Relaxed structures from a DFT study of perovskite BaTiO3; (001) film clamped to the lattice of SrRuO3

They can include metastable forms, forms that only their symmetry keeps from distorting, and reference structures, such as a clean host or a free molecule. Many lattices were held, and may come from another functional. Learned potentials proposed many of the starting structures, and made any amorphous part.

A crystal, started in the perovskite structure (BaTiO3), relaxed in PBEsol while clamped as a (001) film:
{"group": "P4mm", "cell": {"a": 3.9, "c": 4.132}, "sites": [["Ba", "1a", 0, 0, 0.9878], ["O", "1b", 0.5, 0.5, 0.0286], ["O", "2c", 0, 0.5, 0.5143], ["Ti", "1b", 0.5, 0.5, 0.4704]]}

A crystal, started in the perovskite structure (BaTiO3), relaxed in r2SCAN+rVV10 while clamped as a (001) film:
{"group": "P4mm", "cell": {"a": 3.91, "c": 4.158}, "sites": [["Ba", "1a", 0, 0, 0.9882], ["O", "1b", 0.5, 0.5, 0.031], ["O", "2c", 0, 0.5, 0.5136], ["Ti", "1b", 0.5, 0.5, 0.4691]]}

A crystal, started in the perovskite structure (BaTiO3), relaxed in LDA while clamped as a (001) film:
{"group": "P4mm", "cell": {"a": 3.864, "c": 4.064}, "sites": [["Ba", "1a", 0, 0, 0.9909], ["O", "1b", 0.5, 0.5, 0.0233], ["O", "2c", 0, 0.5, 0.5132], ["Ti", "1b", 0.5, 0.5, 0.4748]]}
